Relaxed surfaces of NiSi (P213)

Miller indices refer to the conventional cell with roughly a = 4.5 Å. A slab's termination, or an adsorbate's site, needn't be the most stable one. Unless it was free, the lattice is the bulk crystal's, which may come from another functional.

A (100) slab (8 Ni and 8 Si atoms), relaxed in RPBE:
16
Lattice="4.5491 0 0 0 4.5491 0 0 0 21.727" pbc="T T F"
Si 0.462 2.651 6.98
Ni 2.773 1.764 7.204
Si 2.766 4.035 7.602
Ni 0.508 0.438 7.954
Si 1.813 1.902 9.283
Ni 4.092 2.805 9.317
Si 4.109 0.482 10.122
Ni 1.822 4.122 10.244
Ni 2.727 1.848 11.483
Si 0.44 2.756 11.605
Ni 0.457 0.53 12.41
Si 2.736 4.176 12.444
Ni 4.041 2.712 13.773
Si 1.783 1.76 14.125
Ni 1.776 4.039 14.523
Si 4.087 0.376 14.747

A (100) slab with CO added as an adsorbate (1 C, 16 Ni, 1 O and 16 Si atoms), relaxed in RPBE with the first 16 atoms held:
34
Lattice="4.5491 4.5491 0 -4.5491 4.5491 0 0 0 21.727" pbc="T T F"
Si 0.462 2.651 5.73
Si 0.462 7.2 5.73
Ni -1.776 6.313 5.954
Ni 2.773 6.313 5.954
Si -1.783 4.035 6.352
Si 2.766 4.035 6.352
Ni -4.041 4.987 6.704
Ni 0.508 4.987 6.704
Si 1.813 1.902 8.033
Si 1.813 6.451 8.033
Ni -0.457 2.805 8.067
Ni -0.457 7.354 8.067
Si -0.44 0.482 8.872
Si -0.44 5.031 8.872
Ni -2.727 4.122 8.994
Ni 1.822 4.122 8.994
Ni -1.831 6.39 10.244
Ni -1.811 1.85 10.25
Si 0.445 2.736 10.346
Si 0.444 7.297 10.332
Ni 0.455 5.067 11.117
Ni 0.487 0.496 11.218
Si -1.826 4.178 11.227
Si 2.722 4.162 11.156
Ni -0.502 2.759 12.515
Ni -0.529 7.292 12.496
Si -2.732 6.362 12.779
Si 1.752 6.374 12.782
Ni 1.766 4.08 13.254
Si 3.954 5.007 13.426
Ni -2.811 4.077 13.464
Si -0.409 5.013 13.47
C -2.858 3.949 15.263
O -2.873 3.862 16.414

A (100) slab (12 Ni and 12 Si atoms), relaxed in r2SCAN:
24
Lattice="4.4643 0 0 0 4.4643 0 0 0 26.0453" pbc="T T F"
Si 0.445 2.586 6.991
Ni 2.72 1.712 7.225
Si 2.718 3.94 7.571
Ni 0.494 0.411 7.939
Si 1.76 1.854 9.252
Ni 3.988 2.742 9.293
Si 4.019 0.47 10.059
Ni 1.779 4.055 10.184
Ni 2.689 1.808 11.458
Si 0.433 2.682 11.473
Si 2.671 4.061 12.342
Ni 0.452 0.465 12.372
Si 1.793 1.829 13.703
Ni 4.012 2.697 13.674
Si 4.032 0.45 14.572
Ni 1.775 4.04 14.587
Ni 2.686 1.823 15.861
Si 0.446 2.702 15.986
Ni 0.476 0.51 16.752
Si 2.704 4.086 16.793
Ni 3.97 2.643 18.106
Si 1.747 1.708 18.475
Ni 1.745 3.945 18.821
Si 4.019 0.354 19.054

A (201) slab (24 Ni and 24 Si atoms), relaxed in r2SCAN:
48
Lattice="4.4643 0 0 0 9.9825 0 0 0 24.5737" pbc="T T F"
Si 2.628 3.4 7.017
Si 1.803 0.85 7.14
Ni 1.703 8.456 7.233
Si 3.967 9.241 7.238
Ni 2.661 5.752 7.334
Si 0.386 6.565 7.37
Ni 0.453 4.243 7.52
Ni 4.011 1.639 7.689
Si 2.711 7.416 8.931
Ni 1.766 2.376 9.109
Si 1.802 4.797 9.236
Ni 2.725 9.794 9.256
Si 4.007 3.22 9.36
Si 0.469 0.524 9.521
Ni 0.454 8.155 9.464
Ni 4.021 5.61 9.646
Si 2.684 1.411 11.007
Ni 1.805 6.383 11.01
Ni 2.703 3.79 11.221
Si 1.82 8.792 11.211
Ni 0.458 2.19 11.399
Si 4.042 7.187 11.372
Si 0.457 4.567 11.586
Ni 4.037 9.591 11.568
Ni 1.805 0.391 13.006
Si 2.689 5.415 12.988
Si 1.81 2.795 13.202
Ni 2.69 7.792 13.174
Si 4.053 1.19 13.362
Ni 0.47 6.192 13.353
Ni 4.037 3.599 13.563
Si 0.452 8.572 13.567
Ni 1.789 4.373 14.928
Ni 2.686 1.827 15.11
Si 2.701 9.459 15.052
Si 1.775 6.763 15.214
Ni 0.493 0.188 15.318
Si 4.034 5.186 15.338
Ni 3.998 7.606 15.464
Si 0.479 2.567 15.643
Ni 1.779 8.343 16.884
Ni 2.685 5.74 17.053
Si 2.618 3.417 17.203
Ni 0.429 4.23 17.24
Si 1.734 0.742 17.336
Ni 3.935 1.527 17.34
Si 4.035 9.133 17.433
Si 0.396 6.583 17.557

A (210) slab (24 Ni and 24 Si atoms), relaxed in r2SCAN:
48
Lattice="4.4643 0 0 0 9.9825 0 0 0 26.346" pbc="T T F"
Si 2.708 1.274 7.214
Si 1.704 5.149 7.681
Ni 0.473 1.624 8.02
Ni 1.766 9.391 8.231
Ni 3.888 5.475 8.505
Ni 2.667 3.141 8.622
Si 3.994 9.564 8.59
Si 2.648 7.374 8.723
Si 0.424 3.553 9.233
Si 1.862 1.153 9.7
Ni 0.49 7.718 9.745
Ni 1.745 5.329 10.103
Ni 4.024 1.598 10.457
Si 4.008 5.824 10.737
Ni 2.752 9.148 10.667
Si 2.662 3.391 10.988
Si 0.479 9.519 11.313
Si 1.818 7.182 11.569
Ni 0.441 3.789 11.785
Ni 1.788 1.355 12.027
Ni 4.034 7.608 12.383
Ni 2.698 5.193 12.567
Si 4.048 1.802 12.776
Si 2.684 9.374 13.025
Si 0.452 5.6 13.321
Si 1.816 3.189 13.57
Ni 0.466 9.781 13.779
Ni 1.802 7.365 13.963
Ni 4.02 3.636 14.319
Ni 2.673 1.203 14.561
Si 4.05 7.792 14.777
Si 2.711 5.455 15.033
Si 0.429 1.6 15.358
Si 1.776 9.15 15.609
Ni 0.52 5.825 15.679
Ni 1.792 3.393 15.889
Ni 3.977 9.645 16.243
Si 4.094 3.838 16.646
Ni 2.722 7.256 16.601
Si 2.656 1.438 17.113
Si 0.416 7.6 17.623
Ni 0.435 1.851 17.724
Si 1.762 5.41 17.756
Ni 1.656 9.499 17.841
Ni 3.998 5.583 18.115
Ni 2.705 3.367 18.326
Si 3.936 9.825 18.665
Si 0.475 3.717 19.132

A (110) slab (16 Ni and 16 Si atoms), relaxed in r2SCAN:
32
Lattice="4.4643 0 0 0 6.3135 0 0 0 26.2524" pbc="T T F"
Si 1.702 0.376 7.023
Si 2.677 2.625 7.594
Ni 3.929 0.7 7.749
Ni 0.497 3.116 8.376
Ni 2.659 4.75 8.547
Si 0.422 5.332 8.934
Ni 1.769 0.921 9.362
Si 4.018 1.597 9.823
Si 1.85 3.179 10.162
Ni 4.049 3.825 10.767
Si 2.678 5.675 10.757
Ni 0.456 6.301 11.414
Ni 2.697 1.575 11.745
Si 0.453 2.193 12.306
Ni 1.805 4.084 12.364
Si 4.049 4.746 12.943
Si 1.817 6.303 13.309
Ni 4.037 0.651 13.889
Si 2.686 2.542 13.946
Ni 0.465 3.16 14.508
Ni 2.688 4.747 14.838
Ni 1.817 0.91 15.486
Si 0.446 5.373 15.495
Si 4.082 1.556 16.09
Si 1.786 3.138 16.429
Ni 4.001 3.814 16.89
Si 2.654 5.717 17.318
Ni 0.427 6.298 17.705
Ni 2.729 1.619 17.877
Ni 1.697 4.035 18.503
Si 0.445 2.11 18.658
Si 3.934 4.359 19.229
